Relaxed structures: Pm-3m CsBr(110) on P21/m TiS3(001)

2 cells of CsBr(110) on 3 of TiS3(001), with [1-10] along [1-10]; the film is strained by +1.1% and −2.4% in the plane and +0.5% along its normal. The learned potential PET-MAD placed the film on the substrate, for up to three pairs of terminations. DFT then relaxed up to 6 Å on each side of the interface, with the rest of the substrate held and the rest of the film rigid, and the same atoms of each slab alone.

The interface (12 Br, 12 Cs, 54 S and 18 Ti atoms), relaxed in r2SCAN+rVV10:
96
Lattice="3.4028 4.9879 0 -6.8057 4.9879 0 0 0 56" pbc="T T F"
S -2.558 1.92 7.202
S 0.845 1.92 7.202
S -5.95 4.876 7.198
S -2.547 4.876 7.198
S 0.856 4.876 7.198
S -2.558 6.908 7.202
Ti -0.851 0.904 8.698
Ti -4.253 5.892 8.698
Ti -0.85 5.892 8.698
S -4.253 3.399 9.598
S -0.85 3.399 9.598
S -4.253 8.387 9.598
S -5.954 5.888 10.461
S -2.551 5.888 10.461
S 0.852 5.888 10.461
Ti -2.552 3.394 11.357
Ti 0.851 3.394 11.357
Ti -2.552 8.382 11.357
S -0.851 2.369 12.846
S -4.253 7.357 12.846
S -0.851 7.357 12.846
S -4.253 4.398 12.873
S -0.851 4.398 12.873
S 2.552 4.398 12.873
S -2.552 3.06 15.935
S 0.851 3.06 15.935
S -5.955 6.018 15.908
S -2.552 6.018 15.908
S 0.851 6.018 15.908
S -2.552 8.047 15.935
Ti -0.851 2.034 17.424
Ti -4.253 7.022 17.424
Ti -0.851 7.022 17.424
S -4.253 4.532 18.321
S -0.851 4.532 18.321
S 2.552 4.532 18.321
S -2.552 2.034 19.197
S 0.851 2.034 19.197
S -2.552 7.022 19.197
Ti -5.955 4.531 20.094
Ti -2.552 4.531 20.094
Ti 0.851 4.531 20.094
S -4.253 3.506 21.583
S -0.851 3.506 21.583
S -4.253 5.535 21.61
S -0.851 5.535 21.61
S 2.552 5.535 21.61
S -4.253 8.494 21.583
S -2.552 2.167 24.645
S 0.851 2.167 24.645
S -2.552 7.155 24.645
S -2.552 4.196 24.672
S 0.851 4.196 24.672
S -2.552 9.184 24.672
Ti -4.253 3.171 26.161
Ti -0.851 3.171 26.161
Ti -4.253 8.159 26.161
S -0.85 0.679 27.055
S -4.254 5.673 27.058
S -0.85 5.661 27.058
S -2.55 3.171 27.93
S 0.851 3.171 27.934
S -2.554 8.158 27.93
Ti -5.96 5.66 28.829
Ti -2.552 5.666 28.826
Ti 0.856 5.672 28.829
S -0.843 1.693 30.324
S -4.248 4.636 30.308
S 2.545 4.65 30.323
S -0.855 6.695 30.31
S -0.847 4.656 30.355
S -4.256 6.675 30.356
Cs 0.849 3.157 33.53
Br -2.555 1.903 33.555
Br -5.954 4.41 33.554
Cs -2.554 5.653 33.592
Cs -0.852 0.661 36.55
Cs -4.255 3.154 36.558
Br -0.85 4.399 36.553
Br -4.258 6.9 36.554
Br -2.553 1.909 39.581
Cs 0.85 3.156 39.581
Br -5.956 4.403 39.581
Cs -2.553 5.65 39.581
Cs -0.852 0.662 42.616
Cs -4.254 3.156 42.616
Br -0.852 4.403 42.616
Br -4.254 6.897 42.616
Br -2.55 1.914 45.677
Cs 0.858 3.164 45.662
Br -5.953 4.408 45.677
Cs -2.545 5.658 45.662
Cs -0.849 0.664 48.687
Cs -4.252 3.158 48.687
Br -0.852 4.402 48.705
Br -4.255 6.896 48.705

The strained slab of Pm-3m CsBr(110) alone (12 Br and 12 Cs atoms), relaxed in r2SCAN+rVV10:
24
Lattice="3.4028 4.9879 0 -6.8057 4.9879 0 0 0 28.8" pbc="T T F"
Br -2.554 1.919 6.797
Cs 0.855 3.163 6.806
Br -5.959 4.408 6.789
Cs -2.549 5.659 6.808
Cs -0.852 0.659 9.839
Cs -4.25 3.161 9.835
Br -0.855 4.406 9.827
Br -4.255 6.902 9.818
Br -2.552 1.91 12.887
Cs 0.85 3.157 12.887
Br -5.955 4.404 12.887
Cs -2.552 5.651 12.887
Cs -0.851 0.663 15.922
Cs -4.254 3.157 15.922
Br -0.851 4.404 15.922
Br -4.254 6.898 15.922
Br -2.55 1.916 18.983
Cs 0.859 3.165 18.968
Br -5.952 4.41 18.983
Cs -2.544 5.659 18.968
Cs -0.849 0.666 21.993
Cs -4.251 3.16 21.993
Br -0.851 4.404 22.011
Br -4.254 6.897 22.011
